Relaxed point defects in Lu2Si2O7 (C2/m)

Each is one defect in a periodic cell, named by the atoms that it adds and removes. Nearby atoms may have rearranged, and its site needn't be the most stable one. Unless it was free, the lattice is the bulk crystal's, which may come from another functional.

One O vacancy (Lu12O41Si12, charge +2), loosely relaxed in r2SCAN:
65
Lattice="1.9682 0 -9.2475 0.9841 -8.8304 -4.6237 -10.1368 -4.4152 0.0133" pbc="T T T"
O -5.72 -11.885 -12.89
O -2.437 -10.175 -12.849
O 0.182 -8.833 -12.565
Si -2.715 -8.837 -11.981
O -4.19 -8.807 -11.321
Si -5.839 -8.865 -11.14
Si 0.084 -8.836 -10.971
O -1.64 -8.841 -10.664
O 1.476 -4.431 -10.536
O -6.177 -10.195 -10.273
O -6.199 -7.514 -10.302
O -2.759 -5.756 -10.268
O 0.496 -7.472 -10.225
Lu -4.771 -6.216 -9.416
Lu 1.97 -2.703 -9.258
Lu -1.38 -1.713 -9.271
Lu -4.821 -11.537 -9.217
Lu 1.965 -6.125 -9.241
Lu -1.43 -7.023 -9.072
O -6.693 -5.774 -8.258
O -6.776 -11.898 -8.196
O -3.427 -10.158 -8.212
O -3.442 -7.488 -8.219
O -0.001 -5.731 -8.186
O -0.024 -3.05 -8.214
O -7.675 -8.814 -7.949
O -0.924 -8.829 -7.931
O -4.563 -4.402 -7.818
Si -6.285 -4.411 -7.515
Si -3.731 -8.824 -7.316
Si -0.363 -4.381 -7.348
O -2.012 -4.437 -7.167
O -5.294 -8.866 -6.89
O 1.475 -8.825 -6.938
Si -6.881 -8.8 -6.546
Si -0.096 -8.827 -6.529
Si -3.484 -4.407 -6.503
O -2.904 -8.819 -5.925
O -6.388 -4.411 -5.924
O 0.349 -4.397 -5.9
O -7.212 -10.145 -5.683
O -7.182 -7.47 -5.66
O -0.415 -7.486 -5.659
O -3.778 -5.749 -5.649
O -3.764 -3.07 -5.636
O -0.487 -1.364 -5.597
Lu -5.754 -11.437 -4.803
Lu -9.152 -7.124 -4.604
Lu -2.374 -7.115 -4.628
Lu -5.797 -6.124 -4.612
Lu 0.977 -6.122 -4.637
Lu -2.418 -1.812 -4.433
O -4.393 -7.496 -3.591
O -7.76 -5.758 -3.58
O -0.991 -5.773 -3.576
O -0.957 -3.097 -3.553
O -8.519 -8.849 -3.341
O -5.267 -4.426 -3.312
Si -8.076 -4.415 -2.711
Si -1.289 -4.442 -2.69
O -2.876 -4.373 -2.344
Si -4.44 -4.419 -1.922
O -7.247 -4.416 -1.309
O -4.747 -3.084 -1.028
O -1.393 -1.343 -1.041

One Lu vacancy (Lu11O42Si12, charge -3), loosely relaxed in r2SCAN:
65
Lattice="1.9682 0 -9.2475 0.9841 -8.8304 -4.6237 -10.1368 -4.4152 0.0133" pbc="T T T"
O -2.44 -10.25 -12.769
O -5.742 -11.903 -12.669
O 0.09 -8.904 -12.572
Si -2.722 -8.886 -11.941
O -4.265 -8.876 -11.422
Si 0.911 -8.935 -11.167
Si -5.876 -8.842 -11.108
O -1.855 -8.849 -10.573
O 1.455 -4.396 -10.535
O 0.701 -7.59 -10.255
O -2.684 -5.715 -10.284
O -6.164 -10.156 -10.168
O -6.15 -7.499 -10.201
Lu -4.799 -11.586 -9.264
Lu -1.306 -7.147 -9.309
Lu 1.954 -2.679 -9.253
Lu -1.476 -1.756 -9.323
Lu -8.145 -10.521 -9.224
Lu -4.76 -6.154 -9.18
O -3.486 -10.106 -8.296
O -3.183 -7.428 -8.271
O -0.016 -5.74 -8.299
O -0.084 -3.094 -8.304
O -6.79 -11.977 -8.239
O -6.757 -5.759 -8.232
O -0.885 -8.898 -7.989
O -7.674 -8.788 -7.959
O -4.256 -4.476 -7.907
Si -3.695 -8.733 -7.435
Si -0.301 -4.424 -7.357
O -5.264 -8.294 -7.308
Si -7.072 -4.436 -7.314
O -8.645 -4.614 -6.931
O -1.881 -4.448 -6.921
Si -6.726 -8.705 -6.642
Si -0.122 -8.805 -6.547
Si -3.451 -4.472 -6.514
O -3.062 -8.892 -5.964
O 0.546 -4.366 -6.032
O -6.582 -10.082 -5.885
O -6.289 -4.494 -5.878
O -0.567 -7.486 -5.784
O -7.097 -7.462 -5.654
O -0.417 -1.424 -5.65
O -3.775 -5.809 -5.642
O -3.768 -3.136 -5.617
Lu -9.129 -7.343 -4.61
Lu -2.314 -7.156 -4.643
Lu -5.757 -6.143 -4.563
Lu -2.372 -1.733 -4.639
Lu -5.957 -11.525 -4.543
O -4.424 -7.577 -3.614
O -7.752 -5.805 -3.568
O -1.027 -3.099 -3.603
O -1.657 -5.712 -3.32
O -5.183 -4.399 -3.284
O -8.616 -8.799 -3.228
Si -8.084 -4.469 -2.698
Si -1.456 -4.316 -2.608
O 0.477 -0.032 -2.324
O -2.927 -3.831 -2.015
Si -4.491 -4.299 -1.823
O -7.285 -4.477 -1.284
O -1.401 -1.322 -1.034
O -4.985 -3.046 -0.935

One Lu vacancy (Lu11O42Si12, charge -2, atomic moments summing to 0.9 μB), loosely relaxed in r2SCAN:
65
Lattice="1.9682 0 -9.2475 0.9841 -8.8304 -4.6237 -10.1368 -4.4152 0.0133" pbc="T T T"
O -2.434 -10.256 -12.78
O -5.728 -11.924 -12.659
O 0.088 -8.911 -12.574
Si -2.721 -8.895 -11.951
O -4.276 -8.882 -11.453
Si 0.909 -8.94 -11.171
Si -5.872 -8.842 -11.095
O -1.867 -8.864 -10.574
O 1.478 -4.394 -10.546
O 0.701 -7.596 -10.26
O -2.679 -5.705 -10.281
O -6.168 -10.157 -10.169
O -6.151 -7.499 -10.2
Lu -4.794 -11.584 -9.254
Lu -1.32 -7.157 -9.324
Lu 1.956 -2.667 -9.263
Lu -1.479 -1.742 -9.35
Lu -8.143 -10.54 -9.235
Lu -4.751 -6.146 -9.187
O -3.489 -10.105 -8.292
O -3.199 -7.429 -8.279
O -0.015 -5.75 -8.314
O -0.083 -3.09 -8.313
O -6.781 -11.969 -8.234
O -6.744 -5.776 -8.219
O -0.884 -8.887 -7.989
O -7.721 -8.785 -7.921
O -4.235 -4.462 -7.902
Si -3.705 -8.731 -7.436
Si -0.315 -4.429 -7.406
O -5.282 -8.314 -7.301
Si -7.069 -4.462 -7.299
O -8.645 -4.627 -6.938
O -1.866 -4.457 -6.896
Si -0.118 -8.792 -6.552
Si -6.735 -8.709 -6.621
Si -3.449 -4.471 -6.494
O 0.55 -4.363 -6.058
O -3.062 -8.88 -5.968
O -6.623 -10.084 -5.858
O -6.288 -4.497 -5.868
O -0.562 -7.472 -5.779
O -7.129 -7.466 -5.639
O -3.775 -5.813 -5.639
O -3.76 -3.137 -5.604
O -0.413 -1.431 -5.649
Lu -9.125 -7.279 -4.59
Lu -2.322 -7.164 -4.637
Lu -5.749 -6.149 -4.555
Lu -2.382 -1.729 -4.62
Lu -5.941 -11.526 -4.549
O -4.421 -7.579 -3.611
O -7.76 -5.799 -3.565
O -1.005 -3.115 -3.622
O -1.649 -5.717 -3.321
O -5.178 -4.407 -3.289
O -8.63 -8.786 -3.225
Si -8.082 -4.457 -2.691
Si -1.449 -4.321 -2.612
O 0.479 -0.012 -2.322
O -2.915 -3.822 -2.019
Si -4.482 -4.296 -1.831
O -7.28 -4.474 -1.281
O -4.985 -3.038 -0.953
O -1.391 -1.311 -1.038

One Si vacancy (Lu12O42Si11, charge -4), loosely relaxed in r2SCAN:
65
Lattice="1.9682 0 -9.2475 0.9841 -8.8304 -4.6237 -10.1368 -4.4152 0.0133" pbc="T T T"
O -2.393 -10.123 -12.84
O -5.513 -11.383 -12.658
O 0.296 -8.856 -12.522
Si -2.725 -8.789 -11.961
O -4.317 -8.671 -11.685
Si -5.872 -8.775 -11.209
Si 0.897 -8.61 -11.013
O -7.753 -12.469 -10.836
O 1.419 -4.477 -10.609
O -2.034 -8.838 -10.507
O -6.236 -7.407 -10.423
O 0.124 -7.325 -10.331
O -2.793 -5.73 -10.296
O -6.105 -10.026 -10.211
Lu 1.945 -6.28 -9.465
Lu -4.812 -11.627 -9.439
Lu -8.149 -7.201 -9.198
Lu -1.388 -1.712 -9.192
Lu -1.593 -7.057 -9.129
Lu -5.009 -6.081 -9.139
O -6.751 -11.898 -8.235
O -3.435 -10.232 -8.236
O -3.586 -7.567 -8.22
O -6.795 -6.117 -8.177
O -0.081 -5.795 -8.185
O -0.1 -3.131 -8.189
O -7.665 -8.959 -8.006
O -4.147 -4.427 -8.045
O -0.97 -8.807 -7.885
Si -3.761 -8.918 -7.327
Si -0.434 -4.473 -7.283
O -1.987 -4.497 -6.859
O -5.3 -8.986 -6.836
Si -6.91 -8.929 -6.583
Si -0.064 -8.88 -6.542
Si -3.757 -4.464 -6.455
O -5.531 -4.52 -5.957
O -2.892 -8.874 -5.944
O 0.463 -4.421 -5.927
O -7.238 -10.285 -5.767
O -7.156 -7.613 -5.634
O -0.282 -7.571 -5.605
O -3.634 -5.914 -5.644
O -3.645 -3.021 -5.637
O -0.362 -1.194 -5.567
Lu -5.719 -6.152 -4.704
Lu 0.998 -2.712 -4.695
Lu -5.821 -11.539 -4.558
Lu -2.294 -7.182 -4.613
Lu -2.391 -1.665 -4.614
Lu -9.02 -10.607 -4.494
O -7.719 -5.74 -3.69
O -4.281 -7.48 -3.588
O -1.006 -5.747 -3.649
O -0.997 -3.058 -3.629
O -8.698 -8.78 -3.334
O -5.321 -4.418 -3.298
Si -8.041 -4.422 -2.771
Si -1.319 -4.416 -2.775
O 0.478 -0.09 -2.487
O -2.908 -4.387 -2.441
Si -4.464 -4.402 -1.928
O -7.351 -4.41 -1.309
O -1.374 -1.395 -1.053
O -4.666 -3.056 -1.038

One Si vacancy (Lu12O42Si11, charge -3, atomic moments summing to 0.9 μB), loosely relaxed in r2SCAN:
65
Lattice="1.9682 0 -9.2475 0.9841 -8.8304 -4.6237 -10.1368 -4.4152 0.0133" pbc="T T T"
O -2.375 -10.123 -12.863
O -5.499 -11.446 -12.717
O 0.269 -8.834 -12.534
Si -2.738 -8.791 -11.983
O -4.331 -8.724 -11.712
Si -5.876 -8.789 -11.207
O -7.733 -12.398 -10.972
Si 0.922 -8.589 -11.048
O 1.439 -4.477 -10.605
O -2.034 -8.823 -10.532
O -6.229 -7.424 -10.42
O 0.149 -7.34 -10.308
O -2.798 -5.732 -10.279
O -6.097 -10.059 -10.231
Lu 1.951 -6.289 -9.471
Lu -4.773 -11.58 -9.361
Lu -8.136 -7.216 -9.16
Lu -1.34 -1.708 -9.179
Lu -1.588 -7.068 -9.126
Lu -5.001 -6.096 -9.135
O -6.754 -11.9 -8.229
O -3.391 -10.23 -8.209
O -3.603 -7.575 -8.193
O -0.087 -5.796 -8.185
O -0.076 -3.134 -8.154
O -6.772 -6.121 -8.139
O -4.176 -4.377 -8.059
O -7.66 -9.005 -7.954
O -0.963 -8.814 -7.881
Si -3.757 -8.93 -7.302
Si -0.454 -4.483 -7.284
O -2.013 -4.481 -6.88
O -5.294 -9.079 -6.788
Si -6.904 -8.961 -6.532
Si -0.07 -8.887 -6.533
Si -3.765 -4.418 -6.469
O -5.577 -4.416 -5.981
O -2.886 -8.874 -5.926
O 0.433 -4.465 -5.909
O -3.678 -5.871 -5.663
O -7.251 -10.294 -5.643
O -7.158 -7.629 -5.618
O -0.329 -7.568 -5.61
O -3.64 -2.99 -5.639
O -0.31 -1.174 -5.59
Lu -5.744 -6.108 -4.755
Lu -5.675 -11.555 -4.682
Lu 0.995 -2.715 -4.689
Lu -2.361 -7.164 -4.619
Lu -2.361 -1.646 -4.639
Lu -9.161 -10.592 -4.524
O -7.733 -5.734 -3.702
O -1.042 -5.732 -3.657
O -4.331 -7.472 -3.615
O -0.989 -3.053 -3.628
O -8.707 -8.825 -3.334
O -5.306 -4.428 -3.301
Si -8.052 -4.427 -2.771
Si -1.317 -4.4 -2.762
O -2.897 -4.38 -2.409
O 0.482 -0.072 -2.446
Si -4.452 -4.424 -1.931
O -7.321 -4.419 -1.326
O -4.665 -3.064 -1.045
O -1.353 -1.396 -1.028

One interstitial O atom (Lu12O43Si12, charge -2), relaxed in r2SCAN:
67
Lattice="1.9682 0 -9.2475 0.9841 -8.8304 -4.6237 -10.1368 -4.4152 0.0133" pbc="T T T"
O -2.368 -10.234 -12.864
O -5.898 -11.939 -12.846
O 0.056 -8.878 -12.564
Si -2.722 -8.945 -11.944
O -4.273 -9.109 -11.443
Si 0.853 -8.923 -11.156
Si -5.856 -8.877 -11.141
O -1.896 -8.879 -10.55
O 1.341 -4.414 -10.544
O -6.272 -10.192 -10.274
O 0.652 -7.567 -10.265
O -6.117 -7.521 -10.268
O -2.821 -5.613 -10.204
Lu -1.416 -7.074 -9.408
Lu -4.766 -6.061 -9.258
Lu 1.923 -6.104 -9.259
Lu 1.953 -2.717 -9.288
Lu -4.791 -11.502 -9.248
O -3.359 -7.398 -8.257
O -0.075 -5.725 -8.268
O -0.054 -3.049 -8.267
O -6.739 -11.834 -8.217
O -3.524 -10.042 -8.227
O -6.772 -5.78 -8.228
O -7.658 -8.809 -7.929
O -0.955 -8.753 -7.923
O -4.333 -4.399 -7.866
Si -0.357 -4.384 -7.375
Si -3.713 -8.69 -7.33
Si -7.124 -4.458 -7.337
O 1.426 -8.528 -7.028
O -5.289 -8.577 -6.936
O -1.915 -4.397 -6.921
O 1.449 -0.199 -6.929
Si -6.851 -8.74 -6.518
Si -0.125 -8.676 -6.531
Si -3.48 -4.404 -6.487
O 0.509 -4.389 -6.003
O -2.913 -8.734 -5.923
O -6.315 -4.395 -5.927
O -7.08 -10.088 -5.63
O -7.2 -7.412 -5.635
O -0.479 -7.379 -5.625
O -3.786 -5.739 -5.597
O -3.768 -3.064 -5.595
O -0.479 -1.382 -5.601
Lu -5.783 -11.541 -4.599
Lu -5.787 -6.068 -4.572
Lu 0.975 -6.072 -4.644
Lu 0.943 -2.714 -4.622
Lu -2.423 -7.018 -4.364
Lu -2.431 -1.74 -4.421
O -0.989 -3.191 -3.691
O -4.562 -7.585 -3.583
O -7.851 -5.677 -3.584
O -0.844 -5.702 -3.595
O -8.54 -8.791 -3.332
O -5.209 -4.351 -3.321
Si -1.557 -4.424 -2.674
Si -8.113 -4.32 -2.716
O -2.938 -5.482 -2.542
O -2.872 -3.258 -2.148
Si -4.241 -4.352 -1.969
O -7.383 -4.395 -1.283
O -4.931 -3.103 -1
O -1.243 -1.2 -1.017
Lu -3.376 -1.76 -0.248

One interstitial O atom (Lu12O43Si12, charge -1, atomic moments summing to 0.9 μB), loosely relaxed in r2SCAN:
67
Lattice="1.9682 0 -9.2475 0.9841 -8.8304 -4.6237 -10.1368 -4.4152 0.0133" pbc="T T T"
O -2.37 -10.214 -12.859
O -5.879 -11.949 -12.843
O 0.056 -8.872 -12.539
Si -2.721 -8.915 -11.945
O -4.302 -9.062 -11.541
Si -5.873 -8.875 -11.16
Si 0.85 -8.917 -11.126
O -1.937 -8.872 -10.529
O 1.352 -4.433 -10.547
O -6.268 -10.189 -10.282
O 0.627 -7.55 -10.255
O -6.117 -7.517 -10.282
O -2.75 -5.631 -10.251
Lu -4.812 -11.514 -9.27
Lu -8.162 -7.138 -9.26
Lu -1.419 -7.101 -9.338
Lu -4.748 -6.049 -9.283
Lu 1.938 -6.126 -9.222
O -3.611 -9.978 -8.287
O -0.044 -3.063 -8.268
O -6.745 -11.857 -8.223
O -3.354 -7.356 -8.225
O -6.765 -5.782 -8.24
O -0.06 -5.736 -8.246
O -7.646 -8.816 -7.921
O -0.954 -8.794 -7.914
O -4.309 -4.403 -7.885
Si -0.354 -4.39 -7.365
Si -3.737 -8.666 -7.332
Si -7.127 -4.472 -7.336
O 1.442 -8.579 -7.015
O -5.29 -8.494 -6.878
O -1.912 -4.386 -6.917
O 1.447 -0.202 -6.908
Si -6.853 -8.722 -6.507
Si -0.113 -8.718 -6.533
Si -3.479 -4.405 -6.49
O 0.492 -4.391 -5.979
O -2.911 -8.752 -5.934
O -6.307 -4.415 -5.937
O -0.467 -7.399 -5.663
O -7.053 -10.087 -5.632
O -7.243 -7.412 -5.616
O -3.771 -5.739 -5.595
O -3.79 -3.061 -5.61
O -0.495 -1.377 -5.565
Lu -9.099 -10.534 -4.707
Lu -5.801 -11.531 -4.552
Lu -5.783 -6.083 -4.59
Lu 0.934 -2.717 -4.611
Lu -2.412 -7.08 -4.459
Lu -2.495 -1.737 -4.417
O -4.495 -7.551 -3.572
O -0.741 -5.921 -3.563
O -7.835 -5.705 -3.566
O -1.097 -3.27 -3.647
O -8.62 -8.818 -3.329
O -5.238 -4.363 -3.331
Si -1.307 -4.628 -2.754
Si -8.093 -4.341 -2.71
O -2.857 -5.211 -2.6
O -3.197 -2.923 -2.171
Si -4.256 -4.344 -2.009
O -7.348 -4.365 -1.28
O -4.902 -3.119 -0.971
O -1.25 -1.224 -0.995
Lu -3.367 -1.708 -0.145

One interstitial Lu atom (Lu13O42Si12, charge +3), loosely relaxed in r2SCAN:
67
Lattice="1.9682 0 -9.2475 0.9841 -8.8304 -4.6237 -10.1368 -4.4152 0.0133" pbc="T T T"
O -5.668 -11.825 -12.871
O -2.451 -10.207 -12.647
O 0.092 -8.706 -12.511
Si -2.828 -8.745 -11.976
O -7.625 -12.873 -11.654
O -4.404 -8.75 -11.662
Si 1.001 -8.663 -11.165
Si -5.946 -8.801 -11.147
O -2.016 -8.722 -10.569
O 1.405 -4.385 -10.593
O -6.23 -10.131 -10.248
O -6.185 -7.463 -10.246
O -2.785 -5.826 -10.231
O 0.562 -7.48 -10.15
Lu -4.912 -11.541 -9.262
Lu -8.125 -7.111 -9.22
Lu -4.804 -6.094 -9.208
Lu 1.927 -6.056 -9.209
Lu -1.435 -7.182 -9.137
Lu -1.46 -1.697 -8.794
O -6.864 -11.903 -8.197
O -3.541 -10.124 -8.238
O -6.817 -5.671 -8.239
O -0.2 -5.673 -8.155
O 0.079 -3.027 -8.187
O -3.401 -7.451 -8.09
O -0.895 -9.132 -7.982
O -4.196 -4.369 -7.973
O -7.692 -8.798 -7.906
Si -7.04 -4.311 -7.372
Si -3.811 -8.795 -7.295
Si -0.332 -4.315 -7.279
O -5.332 -8.724 -6.827
O -1.896 -3.848 -6.833
Si -0.055 -8.891 -6.571
Si -6.924 -8.783 -6.485
Si -3.493 -4.312 -6.525
O -6.268 -4.402 -5.957
O -2.899 -9.085 -5.946
O 0.445 -4.402 -5.871
O -0.412 -7.527 -5.778
O -0.175 -1.299 -5.821
O -3.662 -5.689 -5.688
O -7.185 -10.136 -5.626
O -7.222 -7.44 -5.618
O -3.911 -3.038 -5.593
Lu -2.213 -1.764 -5.334
Lu -5.767 -11.495 -4.658
Lu -2.402 -7.17 -4.732
Lu -5.765 -6.087 -4.668
Lu -9.1 -7.105 -4.563
Lu 0.987 -6.148 -4.631
O -4.407 -7.526 -3.724
O -1.039 -5.83 -3.663
O -1.239 -3.068 -3.652
O -7.707 -5.75 -3.585
O -8.808 -8.824 -3.264
O -5.278 -4.401 -3.286
Si -1.286 -4.51 -2.785
Si -8.034 -4.43 -2.693
O -2.903 -4.44 -2.37
Lu -2.953 -2.161 -2.443
O -9.602 -4.574 -2.226
Si -4.494 -4.525 -1.88
O -7.169 -4.383 -1.313
O -4.534 -3.066 -1.05
O -1.471 -1.387 -1.025

One interstitial Lu atom (Lu13O42Si12, charge +2, atomic moments summing to 0.8 μB), loosely relaxed in r2SCAN:
67
Lattice="1.9682 0 -9.2475 0.9841 -8.8304 -4.6237 -10.1368 -4.4152 0.0133" pbc="T T T"
O -5.635 -11.832 -12.874
O -2.447 -10.196 -12.723
O 0.099 -8.767 -12.514
Si -2.799 -8.778 -11.963
O -7.624 -12.836 -11.709
O -4.365 -8.762 -11.585
Si 1.017 -8.669 -11.175
Si -5.923 -8.828 -11.124
O -1.975 -8.813 -10.563
O 1.41 -4.406 -10.566
O -6.239 -10.162 -10.251
O -2.759 -5.822 -10.267
O -6.204 -7.489 -10.238
O 0.564 -7.442 -10.214
Lu -4.912 -11.571 -9.282
Lu -4.797 -6.116 -9.257
Lu -1.422 -7.214 -9.171
Lu -8.149 -7.12 -9.222
Lu 1.928 -6.076 -9.196
Lu -1.436 -1.73 -8.926
O -6.828 -5.672 -8.284
O -6.858 -11.932 -8.223
O -3.404 -7.447 -8.156
O 0.043 -3.074 -8.179
O -3.855 -10.081 -8.093
O -0.164 -5.727 -8.138
O -4.201 -4.421 -8.002
O -0.879 -9.009 -7.925
O -7.644 -8.803 -7.905
Si -7.043 -4.324 -7.4
Si -0.334 -4.372 -7.264
Si -3.895 -8.692 -7.248
O -1.908 -3.997 -6.805
O -5.354 -8.353 -6.67
Si -0.036 -8.849 -6.527
Si -6.94 -8.71 -6.454
Si -3.524 -4.391 -6.545
O -2.909 -8.992 -5.96
O -6.294 -4.458 -5.977
O 0.456 -4.415 -5.861
O -0.376 -7.516 -5.677
O -3.698 -5.751 -5.69
O -3.956 -3.083 -5.672
O -0.09 -1.244 -5.736
O -7.116 -10.093 -5.622
O -7.346 -7.395 -5.603
Lu -2.162 -1.913 -5.464
Lu -5.735 -11.509 -4.678
Lu -2.383 -7.167 -4.676
Lu -5.775 -6.147 -4.694
Lu -9.124 -10.552 -4.584
Lu -9.146 -7.088 -4.488
O -4.392 -7.517 -3.662
O -1.032 -5.805 -3.632
O -1.132 -3.069 -3.629
O -7.693 -5.781 -3.545
O -8.746 -8.849 -3.254
O -5.265 -4.439 -3.329
Si -1.285 -4.479 -2.759
Si -8.026 -4.441 -2.696
Lu -2.979 -2.046 -2.599
O -2.899 -4.356 -2.382
O -9.587 -4.535 -2.219
Si -4.492 -4.505 -1.911
O -7.163 -4.39 -1.324
O -4.623 -3.07 -1.083
O -1.446 -1.374 -1.039

One interstitial Si atom (Lu12O42Si13, charge +4), loosely relaxed in r2SCAN:
67
Lattice="1.9682 0 -9.2475 0.9841 -8.8304 -4.6237 -10.1368 -4.4152 0.0133" pbc="T T T"
O -5.769 -11.886 -12.805
O -2.336 -10.242 -12.694
O 0.162 -8.926 -12.482
Si -2.773 -8.831 -11.982
O -4.373 -9.015 -11.673
Si -5.931 -8.766 -11.235
Si 0.945 -8.836 -11.066
O 1.26 -4.374 -10.561
O -2.024 -8.707 -10.55
O -6.332 -10.092 -10.365
O 0.579 -7.469 -10.267
O -6.128 -7.447 -10.301
O -3.028 -5.835 -10.295
Lu -4.924 -11.315 -9.372
Lu -8.15 -7.072 -9.288
Lu -1.399 -6.978 -9.306
Lu -1.416 -10.27 -9.23
Lu 1.917 -6.084 -9.245
Lu -1.355 -1.741 -9.226
Lu -4.822 -6.286 -9.029
O -6.738 -11.862 -8.278
O -3.471 -10.062 -8.233
O -6.785 -5.712 -8.204
O -0.05 -5.658 -8.236
O 0.106 -2.97 -8.182
O -3.224 -7.359 -8.06
O -7.63 -8.815 -7.974
O -0.788 -8.703 -7.959
O -4.286 -4.431 -7.849
Si -0.261 -4.314 -7.356
Si -3.642 -8.738 -7.283
Si -7.06 -4.392 -7.283
O -5.238 -8.462 -7.029
O -1.856 -4.153 -6.991
O -8.583 -4.473 -6.724
Si -6.785 -8.766 -6.606
Si -3.367 -4.308 -6.566
Si -0.024 -8.795 -6.532
O -2.894 -8.852 -5.859
O -6.149 -4.372 -5.912
O 0.483 -4.38 -5.925
O -6.968 -10.092 -5.675
O -7.172 -7.433 -5.727
O -0.333 -7.495 -5.62
O -0.413 -1.307 -5.506
O -3.735 -3.172 -5.356
O -3.491 -5.464 -5.296
Lu -9.036 -7.072 -4.759
Lu -9.037 -10.522 -4.715
Lu -5.819 -6.194 -4.706
Lu -5.771 -11.414 -4.457
Lu -2.25 -7.264 -4.466
Si -3.4 -4.334 -3.981
O -4.472 -7.569 -3.722
O -1.909 -3.526 -3.702
O -7.644 -5.709 -3.623
O -0.663 -5.985 -3.532
O -8.769 -8.662 -3.352
O -4.981 -4.233 -3.357
Si -8.026 -4.368 -2.788
O -2.911 -5.378 -2.739
Si -1.333 -4.805 -2.695
O -9.507 -4.393 -2.175
Si -5.251 -4.405 -1.692
O -6.941 -4.313 -1.493
O -1.365 -1.357 -1.141
O -4.766 -3.097 -0.934

One interstitial Si atom (Lu12O42Si13, charge +3, atomic moments summing to 0.6 μB), loosely relaxed in r2SCAN:
67
Lattice="1.9682 0 -9.2475 0.9841 -8.8304 -4.6237 -10.1368 -4.4152 0.0133" pbc="T T T"
Lu -3.808 -11.417 -13.662
O -5.77 -11.918 -12.794
O -2.34 -10.146 -12.801
O 0.14 -8.874 -12.538
Si -2.731 -8.784 -11.983
O -4.347 -8.898 -11.737
Si -5.896 -8.785 -11.232
Si 0.914 -8.832 -11.113
O 1.449 -4.398 -10.558
O -2.007 -8.755 -10.539
O -6.236 -10.112 -10.34
O -6.126 -7.462 -10.308
O 0.574 -7.483 -10.273
O -3.001 -5.857 -10.251
Lu -4.897 -11.367 -9.363
Lu -8.158 -7.103 -9.271
Lu -1.394 -7.056 -9.278
Lu 1.935 -6.107 -9.268
Lu -1.369 -1.737 -9.233
Lu -4.831 -6.32 -9.01
O -6.749 -11.906 -8.263
O -0.036 -5.701 -8.262
O -3.528 -10.076 -8.209
O -6.792 -5.751 -8.187
O 0.064 -3.025 -8.216
O -7.616 -8.844 -7.967
O -0.798 -8.786 -7.967
O -3.242 -7.394 -8.047
O -4.286 -4.49 -7.88
Si -0.279 -4.368 -7.372
Si -3.681 -8.757 -7.263
Si -7.077 -4.425 -7.281
O -1.869 -4.241 -6.983
O -5.263 -8.437 -6.948
O -8.616 -4.448 -6.789
Si -6.824 -8.783 -6.568
Si -3.405 -4.231 -6.576
Si -0.054 -8.824 -6.532
O 0.506 -4.445 -5.967
O -2.897 -8.848 -5.861
O -6.196 -4.439 -5.895
O -3.867 -2.891 -5.76
O -6.977 -10.143 -5.677
O -7.262 -7.49 -5.667
O -0.382 -7.493 -5.67
O -0.456 -1.322 -5.615
O -3.536 -5.292 -5.211
Lu -9.048 -10.579 -4.735
Lu -5.915 -6.232 -4.669
Lu 0.915 -2.721 -4.694
Lu -2.403 -1.601 -4.59
Lu -2.26 -7.204 -4.52
Si -3.517 -4.254 -3.836
O -4.405 -7.462 -3.661
O -1.094 -3.247 -3.731
O -0.699 -5.969 -3.566
O -7.756 -5.755 -3.603
O -8.75 -8.792 -3.338
O -5.125 -4.389 -3.307
Si -1.067 -4.594 -2.796
Si -8.065 -4.399 -2.766
O -2.731 -4.955 -2.624
O -9.534 -4.373 -2.127
Si -5.316 -4.444 -1.633
O -6.993 -4.38 -1.448
O -1.376 -1.354 -1.085
O -4.826 -3.102 -0.937

O in place of one Lu atom (Lu11O43Si12, charge +1, atomic moments summing to 3.5 μB), loosely relaxed in r2SCAN:
66
Lattice="1.9682 0 -9.2475 0.9841 -8.8304 -4.6237 -10.1368 -4.4152 0.0133" pbc="T T T"
O -2.395 -10.232 -12.835
O -5.613 -11.887 -12.572
O 0.08 -8.869 -12.611
Si -2.699 -8.903 -11.976
O -4.303 -8.907 -11.59
Si 0.884 -8.871 -11.209
Si -5.781 -8.893 -10.989
O -1.912 -8.908 -10.569
O 1.529 -4.407 -10.571
O 0.629 -7.554 -10.284
O -6.172 -7.502 -10.305
O -2.708 -5.694 -10.278
O -6.176 -10.188 -10.157
Lu -1.397 -7.164 -9.35
Lu 1.938 -2.684 -9.26
Lu -4.787 -11.625 -9.23
Lu 1.933 -6.157 -9.236
Lu -4.754 -6.102 -9.239
O -0.117 -3.096 -8.361
O -3.464 -10.154 -8.277
O -3.322 -7.482 -8.326
O -0.076 -5.755 -8.339
O -6.793 -11.948 -8.238
O -6.766 -5.745 -8.248
O -0.89 -8.895 -8.011
O -4.212 -4.472 -7.92
O -7.842 -8.796 -7.823
Si -0.371 -4.426 -7.477
Si -3.743 -8.78 -7.443
Si -7.083 -4.473 -7.275
O -5.344 -8.546 -7.205
O 1.476 -0.111 -6.968
O 1.469 -8.773 -6.916
O -1.84 -4.452 -6.801
Si -0.095 -8.883 -6.615
Si -6.817 -8.78 -6.528
Si -3.459 -4.479 -6.496
O 0.585 -4.346 -6.12
O -2.985 -8.81 -6.006
O -0.659 -7.484 -5.925
O -6.306 -4.533 -5.861
O -6.868 -10.13 -5.702
O -0.422 -1.381 -5.697
O -7.17 -7.492 -5.587
O -3.814 -5.813 -5.641
O -3.788 -3.141 -5.625
Lu 0.966 -2.66 -4.703
Lu -5.831 -11.542 -4.579
Lu -2.41 -7.113 -4.595
Lu -2.418 -1.776 -4.642
Lu -5.762 -6.163 -4.544
O -8.753 -10.149 -3.914
O -4.391 -7.551 -3.579
O -7.823 -5.791 -3.559
O -0.909 -3.093 -3.626
O -1.38 -5.722 -3.444
O -8.648 -8.991 -3.274
O -5.219 -4.444 -3.298
Si -8.077 -4.423 -2.692
Si -1.377 -4.341 -2.659
O -2.886 -3.957 -2.155
Si -4.459 -4.318 -1.874
O -7.27 -4.441 -1.296
O -1.375 -1.33 -1.053
O -4.91 -3.013 -1.031
Lu -3.437 -1.7 -0.114
